Relaxed surfaces of La5Ge4 (Pnma)

Miller indices refer to the conventional cell with roughly a = 8.1 Å, b = 15.6 Å, c = 8.2 Å. A slab's termination, or an adsorbate's site, needn't be the most stable one. Unless it was free, the lattice is the bulk crystal's, which may come from another functional.

A (132) slab (64 Ge and 80 La atoms, net moment 10.2 μB), relaxed in r2SCAN:
144
Lattice="18.2546 0 0 3.5581 19.0619 0 0 0 27.5054" pbc="T T F"
La 3.573 12.281 7.962
Ge 5.547 6.263 8.412
La 18.415 4.564 8.592
La 13.765 4.519 8.834
Ge 16.219 15.673 8.854
La 14.637 18.165 8.945
La 16.552 1.662 9.029
Ge 1.377 1.935 8.973
La 8.132 4.433 8.994
La 3.486 8.343 9.027
Ge 6.293 1.923 9.103
Ge 14.183 7.453 9.064
Ge 11.693 11.604 9.081
La 10.208 14.487 9.08
Ge 7.498 16.747 9.124
La 8.724 11.202 9.218
Ge 19.652 10.668 9.317
La 18.399 13.673 9.301
La 14.056 13.657 9.384
Ge 3.143 14.804 9.42
La 4.467 17.784 9.405
La 4.053 3.983 9.491
La 11.332 8.298 9.46
La 10.257 18.022 9.617
Ge 13.563 1.136 9.736
Ge 8.687 1.436 9.715
La 17.107 7.717 9.677
Ge 10.974 5.316 9.796
Ge 17.232 10.784 9.78
Ge 5.49 10.851 9.836
La 18.534 17.357 9.907
La 6.149 14.048 9.951
La 7.107 7.989 10.199
Ge 12.571 16.159 10.232
La 3.791 0.603 10.281
Ge 1.626 6.317 10.472
La 14.415 10.16 10.463
Ge 16.32 4.328 10.753
La 11.068 2.633 11.315
Ge 8.932 13.56 11.552
La 3.157 12.207 11.704
Ge 16.114 18.826 11.671
Ge 20.735 18.888 11.799
Ge 7.031 5.434 11.893
Ge 4.642 9.259 11.869
La 0.764 2.467 11.985
La 14.03 6.419 11.974
Ge 9.4 9.147 12.023
Ge 18.413 14.887 12.04
La 6.758 2.393 12.099
La 19.593 9.106 12.061
La 15.401 15.752 12.136
La 7.391 16.23 12.102
La 11.283 11.724 12.16
La 12.841 18.637 12.257
La 14.856 2.107 12.414
Ge 14.222 12.799 12.363
La 4.01 6.147 12.457
La 3.092 15.817 12.458
Ge 5.019 18.396 12.526
Ge 3.759 3.037 12.595
La 9.975 5.925 12.604
La 7.01 11.309 12.55
Ge 16.419 8.634 12.686
Ge 11.903 8.656 12.676
La 17.14 11.984 12.677
Ge 9.703 18.299 12.746
La 11.263 15.35 13.018
La 18.008 5.794 13.066
Ge 5.407 13.969 13.185
Ge 12.594 4.118 13.583
La 18.344 17.601 13.691
La 7.027 7.834 13.815
Ge 9.219 2.255 13.922
Ge 19.963 11.466 14.321
La 3.804 0.579 14.439
La 14.108 10.085 14.487
Ge 15.668 7.136 14.759
La 8.231 13.451 14.828
Ge 8.951 16.8 14.819
Ge 13.468 16.779 14.83
La 11.838 0.447 14.901
Ge 18.054 3.336 14.911
La 17.803 0.226 15.049
Ge 2.097 7.039 14.98
La 4.024 9.618 15.047
La 18.361 14.126 14.955
La 6.957 4.266 15.091
Ge 11.148 12.636 15.142
La 12.53 6.798 15.249
La 14.088 13.711 15.345
La 15.054 3.98 15.406
La 17.98 9.205 15.403
La 9.97 9.683 15.369
La 5.778 16.329 15.445
La 2.794 3.906 15.521
Ge 6.958 10.548 15.465
Ge 15.971 16.287 15.482
La 11.341 19.016 15.531
Ge 14.782 0.939 15.613
Ge 20.728 16.175 15.636
Ge 4.636 6.547 15.707
Ge 9.257 6.609 15.835
La 3.96 13.227 15.801
Ge 16.438 11.875 15.954
La 10.745 3.739 16.19
Ge 5.492 2.044 16.752
Ge 1.932 0.056 17.034
La 10.956 15.275 17.042
La 18.021 5.77 17.225
Ge 12.8 9.275 17.273
La 18.264 17.446 17.306
La 6.836 8.078 17.598
La 19.222 11.386 17.554
Ge 10.839 1.057 17.71
Ge 19.88 14.584 17.669
Ge 8.139 14.65 17.725
Ge 13.126 4.937 17.791
Ge 8.249 5.237 17.769
La 8.264 17.718 17.828
La 15.114 7.413 17.889
La 17.76 2.389 18.014
La 14.039 17.137 18.045
La 2.649 7.65 18.101
Ge 3.974 10.63 18.085
La 11.315 11.778 18.121
La 6.972 11.762 18.205
Ge 5.719 14.767 18.189
La 16.647 14.233 18.288
Ge 15.52 4.45 18.402
Ge 17.873 8.688 18.381
La 15.163 10.948 18.425
Ge 13.678 13.831 18.425
Ge 11.188 17.982 18.442
La 13.681 1.939 18.511
Ge 2.181 4.438 18.533
La 5.261 4.711 18.476
La 3.63 17.092 18.478
La 10.734 7.269 18.561
La 8.047 1.854 18.671
Ge 9.152 9.762 18.652
La 3.398 1.809 18.913
Ge 16.266 0.11 19.093
La 3.543 13.153 19.544

A (010) slab (16 Ge and 20 La atoms, net moment 3.3 μB), relaxed in r2SCAN:
36
Lattice="8.1464 0 0 0 8.2326 0 0 0 29.7357" pbc="T T F"
Ge 2.322 0.008 8.041
Ge 6.395 4.108 8.041
La 4.899 1.507 8.795
La 0.826 2.61 8.795
La 3.79 5.624 8.786
La 7.863 6.725 8.786
Ge 7.315 0.929 10.92
Ge 3.242 3.187 10.92
Ge 1.375 5.108 10.942
Ge 5.449 7.241 10.942
La 6.344 4.121 11.035
La 2.271 8.227 11.035
La 4.96 1.327 13.114
La 0.886 2.789 13.114
La 3.796 5.575 13.245
La 7.869 6.774 13.245
Ge 2.197 0.228 14.188
Ge 6.27 3.889 14.188
Ge 1.876 4.344 15.547
Ge 5.95 8.005 15.547
La 0.278 1.459 16.491
La 4.351 2.657 16.491
La 7.26 5.443 16.622
La 3.187 6.906 16.622
La 5.876 0.005 18.701
La 1.802 4.111 18.701
Ge 2.698 0.992 18.794
Ge 6.771 3.124 18.794
Ge 4.905 5.046 18.816
Ge 0.832 7.303 18.816
La 0.283 1.507 20.95
La 4.357 2.609 20.95
La 7.32 5.623 20.94
La 3.247 6.726 20.94
Ge 1.751 4.125 21.695
Ge 5.824 8.224 21.695

A (001) slab (32 Ge and 40 La atoms, net moment 5.8 μB), relaxed in r2SCAN with the first 32 atoms held:
72
Lattice="8.1464 0 0 0 15.5524 0 0 0 30.8985" pbc="T T F"
La 3.198 1.742 12.065
La 3.198 6.034 12.065
Ge 5.437 11.664 12.351
Ge 0.835 3.888 12.506
Ge 5.96 0.728 13.188
Ge 5.96 7.048 13.188
La 5.904 3.888 13.373
La 2.242 11.664 13.41
Ge 2.187 8.505 13.594
Ge 2.187 14.824 13.594
Ge 7.312 11.664 14.276
Ge 2.709 3.888 14.431
La 4.949 9.518 14.717
La 4.949 13.81 14.717
La 0.313 1.623 14.846
La 0.313 6.154 14.846
La 4.387 1.623 16.053
La 4.387 6.154 16.053
La 0.876 9.518 16.182
La 0.876 13.81 16.182
Ge 6.782 3.888 16.468
Ge 3.239 11.664 16.622
Ge 6.26 8.505 17.304
Ge 6.26 14.824 17.304
La 1.831 3.888 17.526
La 6.316 11.664 17.489
Ge 1.887 0.728 17.71
Ge 1.887 7.048 17.71
Ge 4.908 3.888 18.392
Ge 1.364 11.664 18.547
La 7.271 1.742 18.833
La 7.271 6.034 18.833
La 4.783 1.541 8.119
La 4.783 6.235 8.119
La 0.925 9.4 8.128
La 0.925 13.929 8.128
Ge 6.788 3.888 8.573
Ge 3.042 11.664 8.767
La 1.773 3.888 8.873
La 6.075 11.664 8.961
Ge 6.378 8.6 9.162
Ge 6.378 14.728 9.162
Ge 2.14 0.798 9.356
Ge 2.14 6.978 9.356
Ge 4.875 3.888 10.265
Ge 1.131 11.664 10.377
La 7.493 1.715 10.67
La 7.493 6.061 10.67
La 3.794 9.37 10.816
La 3.794 13.958 10.816
La 7.743 9.424 11.985
La 7.743 13.905 11.985
La 3.67 9.424 18.914
La 3.67 13.905 18.914
La 7.867 9.37 20.083
La 7.867 13.958 20.083
La 3.419 1.715 20.228
La 3.419 6.061 20.228
Ge 5.204 11.664 20.522
Ge 0.802 3.888 20.634
Ge 6.213 0.798 21.543
Ge 6.213 6.978 21.543
Ge 2.304 8.6 21.736
Ge 2.304 14.728 21.736
La 2.002 11.664 21.938
La 5.846 3.888 22.025
Ge 7.115 11.664 22.132
Ge 2.715 3.888 22.325
La 0.709 1.541 22.779
La 0.709 6.235 22.779
La 4.998 9.4 22.77
La 4.998 13.929 22.77

A (231) slab (64 Ge and 80 La atoms, net moment 9.5 μB), relaxed in r2SCAN with the first 56 atoms held:
144
Lattice="18.3702 0 0 -3.7663 19.0218 0 0 0 27.3408" pbc="T T F"
La 11.432 6.843 11.542
La 13.885 9.638 11.576
Ge -3.035 15.388 11.722
La -2.113 12.456 11.85
Ge 8.167 6.032 11.942
La 4.053 12.65 11.918
La 1.165 7.151 11.979
Ge 5.919 9.931 11.992
La 9.826 16.678 12.001
Ge 10.722 9.975 12.054
Ge 15.027 0.638 12.302
Ge 1.46 0.683 12.364
La 6.214 3.462 12.377
Ge -0.788 4.582 12.414
La 12.156 12.958 12.355
La -0.44 16.986 12.438
La 5.726 17.179 12.506
Ge 6.647 14.248 12.634
La 11.864 0.975 12.78
La 14.317 3.771 12.814
Ge 4.017 1.158 13.04
La 2.113 3.769 13.02
La 13.598 17.554 13.038
La 0.978 10.699 13.082
Ge 2.825 16.335 13.067
Ge 8.542 1.282 13.215
Ge 14.026 6.979 13.287
La 9.985 4.143 13.551
La 8.385 8.572 13.79
Ge 4.344 5.737 14.053
Ge 9.828 11.434 14.126
La 17.392 2.017 14.259
La 16.257 8.946 14.321
Ge 14.354 11.557 14.301
La 1.006 14.184 14.303
Ge 11.779 15.403 14.273
La 4.053 8.945 14.526
La 6.507 11.74 14.561
Ge 7.957 17.49 14.707
La 8.878 14.558 14.834
Ge 0.788 8.134 14.927
La 15.044 14.752 14.902
La 12.156 9.253 14.964
Ge -1.46 12.033 14.977
Ge 3.343 12.077 15.039
La 2.448 18.78 14.986
Ge 7.648 2.741 15.287
Ge 12.451 2.785 15.349
La 4.778 15.06 15.34
La 14.317 0.066 15.423
La 17.205 5.564 15.362
Ge 10.204 6.684 15.399
La 2.113 0.26 15.491
Ge -0.731 16.35 15.619
La 4.485 3.077 15.765
La 6.939 5.873 15.799
La 4.842 4.534 8.007
Ge 0.96 1.878 8.335
La 10.014 16.589 8.342
La 12.876 5.025 8.399
Ge 6.025 7.252 8.359
La 15.777 9.87 8.449
Ge 10.886 7.478 8.558
La 2.936 7.628 8.604
Ge 8.491 11.927 8.572
La 5.677 10.554 8.871
Ge 3.997 12.969 8.902
La 0.119 4.67 8.993
La 11.399 10.695 8.996
Ge 13.339 7.894 9.09
La 8.591 5.234 9.16
Ge -0.038 8.148 9.205
La -1.169 14.67 9.333
La -2.963 17.998 9.305
Ge 6.655 2.741 9.443
Ge 15.364 3.826 9.385
La 1.439 11.164 9.418
La 6.754 14.7 9.443
Ge 0.136 17.408 9.495
Ge 5.164 17.45 9.537
La 13.728 1.245 9.606
Ge 14.105 12.042 9.642
La 13.218 14.905 9.614
La 8.402 8.733 9.656
Ge 10.076 13.862 9.666
La 3.346 1.664 9.944
La 2.701 15.507 9.962
Ge 7.706 17.925 10.008
Ge 12.119 17.868 9.985
La 9.409 1.493 10.072
Ge 2.952 5.059 10.213
La 17.391 1.885 10.638
La 15.782 6.569 10.742
Ge 11.629 3.523 10.831
La 2.602 18.855 10.817
Ge -1.198 9.428 11.152
Ge 3.414 9.475 11.229
Ge 0.787 13.407 11.309
La 5.292 6.888 11.371
La 8.327 12.014 11.557
La 10.044 0.702 15.783
La 13.079 5.827 15.97
Ge 13.817 18.331 16.032
Ge 14.956 3.241 16.112
Ge 1.198 3.288 16.189
Ge 6.741 9.193 16.51
La 12.002 12.882 16.524
La 2.588 6.147 16.599
La 0.979 10.83 16.703
Ge 15.418 7.656 17.127
La 8.961 11.223 17.269
Ge 6.898 13.813 17.333
La 15.024 11.052 17.396
Ge 2.485 13.87 17.356
La 11.903 16.231 17.379
Ge 4.265 0.674 17.699
La 9.969 3.983 17.684
La 4.642 11.471 17.735
La 1.386 16.832 17.727
Ge 4.527 17.876 17.675
Ge 9.44 14.287 17.804
Ge 14.468 14.329 17.846
La 16.932 1.552 17.923
Ge 11.715 9.975 17.898
La 7.85 17.037 17.898
Ge 3.006 8.89 17.955
La -0.804 13.739 18.036
La -2.597 17.068 18.008
Ge 0.038 4.567 18.136
La 9.779 7.482 18.181
La 6.971 2.02 18.345
Ge 5.031 4.822 18.251
La -0.119 8.045 18.348
Ge 10.607 18.769 18.439
La 12.694 2.162 18.47
La 15.435 5.087 18.737
Ge 9.879 0.789 18.769
Ge 7.485 5.237 18.783
La 2.593 2.846 18.892
La 5.494 7.691 18.942
Ge 12.345 5.463 18.982
Ge -0.96 10.837 19.006
La 4.59 15.149 18.999
La 13.528 8.182 19.333

A (221) slab (64 Ge and 80 La atoms, net moment 11.7 μB), relaxed in r2SCAN:
144
Lattice="17.5568 0 0 -3.78 17.9771 0 0 0 28.5614" pbc="T T F"
La 2.249 3.141 8.146
La 6.301 13.788 8.094
Ge 13.869 0.393 8.196
La -1.43 16.435 8.223
La 10.625 3.323 8.406
Ge 4.342 0.676 8.619
La -0.077 11.227 8.581
La 16.858 0.796 8.766
Ge -0.654 3.9 8.839
La 8.702 10.984 8.835
Ge 15.713 8.735 8.998
Ge 0.394 14.245 9.013
Ge 9.018 13.98 9.119
Ge 7.856 4.058 9.197
La 0.602 6.752 9.159
La 12.097 12.859 9.312
La 7.819 0.925 9.39
Ge 12.137 5.586 9.521
Ge 6.659 8.841 9.465
La 7.721 17.042 9.513
La 9.312 6.942 9.606
Ge 14.721 10.998 9.713
Ge 13.667 15.488 9.719
La 13.951 2.752 9.823
Ge 3.26 5.488 9.837
La 3.088 13.105 9.769
La 12.701 8.598 9.908
Ge 5.771 11.227 9.91
Ge 4.78 15.792 10.065
Ge 2.424 1.011 10.359
La 5.035 2.987 10.378
La 15.155 5.986 10.42
La 3.624 8.755 10.393
La 10.77 16.372 10.355
La 6.18 6.184 10.709
Ge 10.654 1.622 10.772
La 1.465 16.59 10.845
Ge 10.507 10.5 11.121
La -1.699 13.591 11.143
Ge 1.568 10.916 11.265
La 0.412 3.405 11.641
La 6.819 13.833 11.564
La -1.112 9.415 11.908
Ge 15.725 1.088 11.976
Ge 12.835 14.38 11.962
La 8.699 3.546 12.163
Ge 0.333 6.726 12.153
La -3.011 17.178 12.218
La 7.534 9.541 12.393
Ge 3.836 14.656 12.378
Ge 6.589 1.125 12.491
La 11.974 5.196 12.532
La 13.252 11.209 12.499
Ge 8.982 6.589 12.56
Ge 8.584 16.127 12.619
Ge 14.796 3.535 12.79
La 4.258 11.394 12.825
La 5.521 17.477 12.828
Ge 13.735 7.901 12.894
La 10.087 13.071 12.943
La 3.058 5.562 12.961
La 12.632 1.155 13.116
Ge -0.405 15.826 13.202
Ge 5.733 3.594 13.306
Ge 4.722 8.258 13.308
La 1.088 13.171 13.507
La 3.508 1.13 13.701
La 10.757 8.771 13.808
Ge -1.57 11.73 13.966
Ge 7.083 12.175 14.028
La 11.41 16.496 14.077
La 1.633 9.06 14.173
La 15.924 6.021 14.388
Ge 10.474 2.905 14.534
La 2.367 16.561 14.485
Ge 1.57 3.35 14.595
La 6.8 6.309 14.753
La 14.049 13.951 14.86
La 16.468 1.91 15.054
Ge 12.835 6.823 15.253
Ge 11.824 11.486 15.256
La 4.925 13.925 15.446
Ge -3.375 17.232 15.359
La 7.47 2.009 15.619
La 14.498 9.518 15.6
La 13.299 3.686 15.736
Ge 3.822 7.179 15.668
La 8.256 15.58 15.733
Ge 2.761 11.545 15.771
Ge 5.193 16.93 15.943
Ge 8.575 8.491 16.002
La 5.583 9.884 16.029
La 4.304 3.872 16.062
Ge 10.968 13.956 16.07
Ge 13.72 0.424 16.183
La 10.023 5.54 16.168
La -0.769 15.88 16.344
Ge -0.333 8.355 16.408
La 8.858 11.534 16.398
Ge 4.721 0.7 16.6
Ge 1.832 13.993 16.585
La 1.112 5.665 16.653
La -0.412 11.675 16.921
La 10.738 1.247 16.997
Ge 15.989 4.165 17.296
La 1.699 1.489 17.419
Ge 7.05 4.581 17.44
La 12.312 16.467 17.716
Ge 6.903 13.459 17.789
La 11.377 8.896 17.852
La 2.402 9.095 18.141
La 13.932 6.326 18.168
La 12.521 12.093 18.183
Ge -2.424 14.07 18.203
La 3.006 16.685 18.206
Ge 8.996 17.265 18.497
Ge 11.786 3.853 18.651
La 4.855 6.483 18.653
Ge 14.296 9.593 18.725
La 3.606 12.328 18.738
La 14.469 1.976 18.793
Ge 2.836 4.082 18.848
Ge 0.11 17.57 18.842
La 8.245 8.139 18.955
Ge 5.42 9.495 19.041
La 6.056 16.015 19.048
Ge 10.898 6.239 19.096
La 5.46 2.221 19.249
La 9.738 14.155 19.172
Ge 8.539 1.1 19.443
La -0.602 8.328 19.402
Ge 9.701 11.023 19.365
Ge 17.163 0.835 19.548
Ge 1.844 6.346 19.564
La 8.855 4.096 19.727
Ge 0.654 11.18 19.722
La 0.699 14.285 19.795
Ge 13.214 14.404 19.942
La 0.077 3.853 19.981
La 6.932 11.758 20.156
La -2.35 16.622 20.338
La -2.249 11.939 20.415
Ge 3.688 14.688 20.366
La 11.256 1.292 20.468

A (131) slab (48 Ge and 60 La atoms, net moment 2.9 μB), relaxed in r2SCAN:
108
Lattice="11.5818 0 0 5.6081 23.3164 0 0 0 27.4397" pbc="T T F"
La 12.855 22.048 7.914
La 7.105 22.226 7.917
Ge 15.81 21.243 8.007
La 14.094 18.526 8.214
La 6.265 18.645 8.391
La 10.08 1.091 8.695
La 9.069 6.588 8.695
La 4.738 6.441 8.75
Ge 6.812 8.657 9.232
Ge 13.115 15.947 9.22
Ge 7.341 15.775 9.289
La 10.275 17.02 9.273
Ge 11.843 19.865 9.622
Ge 8.492 20.147 9.616
Ge 9.769 3.881 9.654
La 6.736 11.715 9.665
Ge 4.099 3.628 9.81
La 1.139 4.562 9.959
Ge 1.192 0.932 10.099
La 10.108 23.051 10.115
La 12.89 10.462 10.217
Ge 7.548 0.51 10.286
Ge 3.881 12.271 10.278
Ge 2.446 7.504 10.437
Ge 11.479 7.56 10.368
La 4.433 15.365 10.376
Ge 10.195 12.035 10.591
La 6.935 3.452 10.825
Ge 16.043 18.632 10.778
Ge 6.887 6.758 10.95
La 14.345 21.179 11.209
La 8.985 9.33 11.439
La 12.374 13.926 11.555
La 7.304 17.692 11.618
La 6.633 21.517 11.642
La 8.381 14.127 11.716
La 13.168 17.634 11.678
La 4.707 9.264 11.795
La 4.135 5.647 12.223
La 9.73 5.704 12.166
La 10.59 1.952 12.291
La 3.061 2.17 12.348
La 10.24 19.821 12.343
Ge 10.317 16.532 12.549
Ge 7.094 11.309 12.833
Ge 12.598 4.471 13.178
Ge 13.354 10.904 13.187
La 4.376 12.658 13.178
Ge 9.509 22.682 13.175
La 12.667 7.737 13.338
La 6.933 0.34 13.524
Ge 5.786 15.636 13.525
Ge 14.793 15.633 13.564
Ge 15.758 22.384 13.627
Ge 12.892 19.935 13.812
Ge 5.674 3.366 13.915
Ge 8.248 3.369 13.876
La 4.527 18.662 13.915
La 10.375 11.265 14.101
La 7.084 6.344 14.261
Ge 9.688 8.099 14.252
Ge 10.444 14.531 14.262
Ge 7.559 19.636 14.265
Ge 4.366 7.693 14.606
Ge 1.143 2.471 14.89
La 8.399 16.832 15.092
La 12.452 17.05 15.149
La 6.828 22.498 15.097
La 7.325 13.355 15.216
La 13.312 13.299 15.274
La 6.753 9.738 15.645
La 3.079 4.875 15.724
La 4.156 1.31 15.822
La 9.874 1.368 15.761
La 10.435 20.801 15.798
La 10.668 5.076 15.885
La 2.475 9.672 16
La 14.305 21.139 16.231
Ge 4.573 12.244 16.489
La 4.525 15.55 16.615
Ge 6.999 0.37 16.661
Ge 12.847 6.967 16.848
Ge 9.014 11.498 17.002
La 7.027 3.638 17.064
Ge 11.563 11.442 17.072
Ge 7.579 6.731 17.162
La 10.152 8.54 17.223
Ge 15.494 18.492 17.154
Ge 10.268 18.07 17.341
La 6.96 19.267 17.324
La 10.321 14.44 17.481
Ge 7.361 15.374 17.63
La 4.724 7.287 17.775
Ge 13.273 15.121 17.786
Ge 8.576 22.172 17.823
Ge 16.807 22.453 17.818
La 1.185 1.983 18.166
Ge 9.927 3.055 18.22
Ge 4.119 3.227 18.15
Ge 4.648 10.345 18.207
La 13.973 12.414 18.744
La 6.722 12.561 18.689
La 12.962 17.911 18.745
La 5.195 0.357 19.048
La 8.948 0.476 19.226
Ge 12.84 21.076 19.432
La 9.963 20.092 19.522
La 15.795 20.27 19.525

A (131) slab (48 Ge and 60 La atoms, net moment 2.6 μB), relaxed in r2SCAN:
108
Lattice="11.5818 0 0 5.6081 23.3164 0 0 0 27.0494" pbc="T T F"
La 9.705 18.695 7.984
La 15.607 18.652 7.99
La 12.423 3.795 8.113
La 8.105 4.011 8.083
La 8.762 15.088 8.423
La 4.935 15.1 8.51
La 9.896 9.306 8.586
Ge 6.847 17.836 8.566
Ge 10.389 6.062 8.655
Ge 7.385 1.313 9.102
Ge 1.553 0.952 9.2
La 4.471 2.149 9.271
Ge 9.652 12.344 9.315
Ge 4.037 12.377 9.47
La 12.624 13.132 9.51
La 6.836 20.876 9.514
Ge 5.724 5.137 9.648
Ge 3.146 5.022 9.668
Ge 11.016 16.483 9.716
La 4.621 8.045 9.796
Ge 14.297 16.477 9.859
Ge 15.348 20.801 9.924
Ge 12.582 9.729 9.992
Ge 9.963 20.68 10.148
La 10.209 0.767 10.202
La 12.673 19.194 10.235
Ge 7.431 9.158 10.324
Ge 10.358 4.101 10.355
La 6.844 12.068 10.667
Ge 6.865 15.296 10.908
La 12.412 6.866 10.956
La 8.306 6.447 11.115
La 8.737 17.872 11.345
La 7.419 3.057 11.538
La 12.204 22.665 11.501
La 1.505 3.048 11.564
La 4.78 17.908 11.596
La 9.764 14.274 11.744
La 3.984 14.289 11.828
La 8.189 22.777 11.758
La 10.464 10.579 12.019
La 2.984 10.793 11.974
Ge 4.596 1.776 12.45
La 4.401 5.096 12.532
Ge 6.997 19.955 12.741
Ge 12.548 13.177 12.826
Ge 3.905 8.057 12.866
La 12.62 16.379 12.863
La 15.818 21.292 12.994
Ge 13.082 19.637 13.101
Ge 10.064 7.715 13.246
Ge 8.981 0.868 13.306
Ge 11.593 0.855 13.31
La 6.822 8.96 13.335
La 10.368 3.983 13.714
Ge 5.597 12.088 13.739
Ge 8.209 12.075 13.743
Ge 7.126 5.228 13.803
Ge 9.716 16.622 13.948
La 6.98 14.967 14.055
Ge 1.703 4.886 14.184
La 10.179 19.88 14.186
Ge 10.25 23.083 14.223
Ge 4.219 16.304 14.308
La 12.789 7.846 14.517
Ge 12.594 11.167 14.6
La 6.726 2.364 15.031
La 2.624 2.15 15.075
La 7.232 21.971 15.221
La 14.609 13.482 15.291
La 13.034 21.985 15.306
La 4.103 9.894 15.485
La 9.771 9.886 15.512
La 10.594 13.594 15.548
La 6.436 18.351 15.453
La 14.061 18.388 15.705
La 8.884 6.496 15.934
La 4.778 6.077 16.093
Ge 15.933 20.963 16.141
La 10.346 0.874 16.383
Ge 9.759 3.785 16.725
Ge 6.832 8.842 16.695
La 6.981 12.175 16.847
La 10.125 17.065 16.815
Ge 12.835 15.579 16.902
Ge 4.608 3.214 17.058
Ge 7.45 15.459 17.126
Ge 8.501 19.782 17.19
La 12.569 4.898 17.253
Ge 11.782 19.776 17.333
Ge 11.466 7.806 17.401
Ge 2.462 7.92 17.382
La 4.38 15.383 17.535
La 10.174 23.127 17.54
Ge 1.571 0.565 17.579
Ge 7.538 0.599 17.735
La 12.719 10.794 17.778
Ge 4.055 11.991 17.849
Ge 9.805 11.63 17.948
Ge 6.801 6.881 18.395
La 7.294 3.637 18.464
Ge 15.951 18.423 18.483
La 6.281 21.16 18.539
La 14.036 21.171 18.626
La 4.767 9.148 18.936
La 9.085 8.932 18.966
La 7.191 17.608 19.06
La 13.093 17.564 19.066

A (122) slab (64 Ge and 80 La atoms, net moment 8.7 μB), relaxed in r2SCAN with the first 52 atoms held:
144
Lattice="17.5969 0 0 3.8515 17.8437 0 0 0 28.8176" pbc="T T F"
Ge 16.573 1.355 12.029
Ge 17.526 5.808 12.047
La 8.622 17.081 12.274
La 1.737 3.038 12.372
Ge 5.039 13.677 12.386
La 18.021 9.106 12.495
Ge 13.837 13.951 12.508
La 9.222 9.482 12.663
La 16.735 14.954 12.742
Ge 19.524 16.793 12.818
Ge 13.199 4.477 13.008
La 9.971 2.031 13.091
Ge 4.4 4.751 13.13
La 14.765 7.187 13.072
Ge 18.426 12.228 13.051
La 13.569 1.357 13.221
La 11.731 12.015 13.629
Ge 3.303 8.621 13.719
Ge 6.874 1.144 13.799
La 10.535 6.185 13.778
Ge 12.101 8.895 13.841
La 15.329 11.341 13.759
Ge 9.628 14.423 14.031
La 12.416 16.262 14.107
La 16.078 3.89 14.186
Ge 15.314 17.265 14.341
La 7.279 4.266 14.354
La 5.966 10.334 14.477
Ge 6.516 17.539 14.464
La 20.529 14.135 14.576
Ge 7.774 7.565 14.803
Ge 8.727 12.018 14.82
La 18.769 6.323 15.007
La 17.363 0.538 15.054
La 4.085 2.428 15.117
La 6.531 14.488 15.164
Ge 16.573 8.793 15.351
Ge 17.526 13.246 15.369
La 4.771 6.676 15.596
Ge 1.187 3.272 15.708
La 19.334 10.477 15.694
Ge 9.986 3.546 15.83
La 18.021 16.545 15.817
La 9.222 16.92 15.985
La 12.884 4.549 16.064
Ge 15.672 6.388 16.14
Ge 13.199 11.916 16.33
Ge 14.575 1.823 16.373
La 9.971 9.469 16.412
La 14.765 14.625 16.393
La 13.569 8.796 16.542
Ge 4.4 12.19 16.452
La 10.085 13.346 7.988
Ge 6.598 2.665 8.136
La 6.61 17.089 8.074
La 3.71 3.685 8.392
Ge 11.567 10.787 8.407
La 7.857 5.348 8.492
Ge 12.312 15.263 8.547
La 4.786 9.15 8.602
La 10.228 17.521 8.802
Ge 3.907 16.349 8.931
La 0.423 1.634 9.038
Ge 2.921 11.614 9.007
La 8.865 9.511 9.05
La 9.309 1.994 9.239
Ge 5.183 6.222 9.22
La 5.394 13.437 9.308
La 16.736 7.504 9.379
Ge 19.586 9.341 9.717
La 13.821 12.587 9.726
Ge 16.889 14.814 9.728
Ge 8.172 15.157 9.653
Ge 14.074 6.423 9.758
La 18.507 17.546 9.848
Ge 18.318 4.629 9.87
La 17.562 11.809 10.031
Ge 3.298 1.218 10.282
La 11.73 4.665 10.343
Ge 12.136 1.505 10.432
La 19.812 14.279 10.439
La 15.307 3.832 10.502
La 14.408 16.555 10.496
La 12.5 8.842 10.592
Ge 10.606 11.652 10.591
Ge 9.551 6.973 10.732
Ge 15.414 9.901 10.952
Ge 6.569 10.133 10.983
La 6.001 2.946 11.185
La 2.883 6.695 11.213
La 11.172 14.763 11.226
Ge 7.791 0.19 11.511
Ge 8.707 4.538 11.461
La 7.964 12.835 11.77
La 4.989 16.752 11.774
La 6.511 7.09 11.876
La 3.695 10.963 11.894
La 7.874 1.635 16.944
La 11.434 0.893 17.02
Ge 12.126 16.422 17.148
Ge 6.79 8.565 17.163
La 10.656 13.634 17.17
Ge 20.856 16.088 17.203
Ge 5.812 4.073 17.394
La 8.502 5.925 17.403
La 16.492 3.824 17.634
Ge 11.472 6.817 17.566
La 7.278 11.652 17.614
La 1.997 0.18 17.721
Ge 2.777 7.226 17.715
La 16.029 11.204 17.925
Ge 7.84 14.949 18.055
Ge 4.868 1.713 18.204
La 18.797 13.642 18.191
La 2.67 4.175 18.369
La 4.081 9.99 18.602
Ge 13.5 2.818 18.671
La 17.628 7.753 18.72
Ge 18.767 10.66 18.773
Ge 16.682 16.435 18.763
La 15.541 0.331 18.941
La 4.978 14.189 19.007
Ge 15.893 14.014 19.124
La 10.71 4.234 19.236
Ge 10.036 10.852 19.224
La 14.373 5.994 19.433
La 5.281 6.493 19.455
La 12.943 11.887 19.49
Ge 14.32 9.008 19.566
La 10.108 17.025 19.689
Ge 9.342 1.401 19.776
Ge 0.556 2.284 19.76
La 13.656 16.096 19.787
Ge 17.767 4.88 20.067
La 11.389 8.234 20.134
La 7.761 9.1 20.149
Ge 7.104 16.312 20.063
La 6.901 3.226 20.288
Ge 11.362 14.343 20.309
Ge 8.21 6.034 20.411
Ge 6.072 11.644 20.368
La 12.122 1.084 20.68
La 8.631 13.305 20.72
La 3.183 1.313 20.945
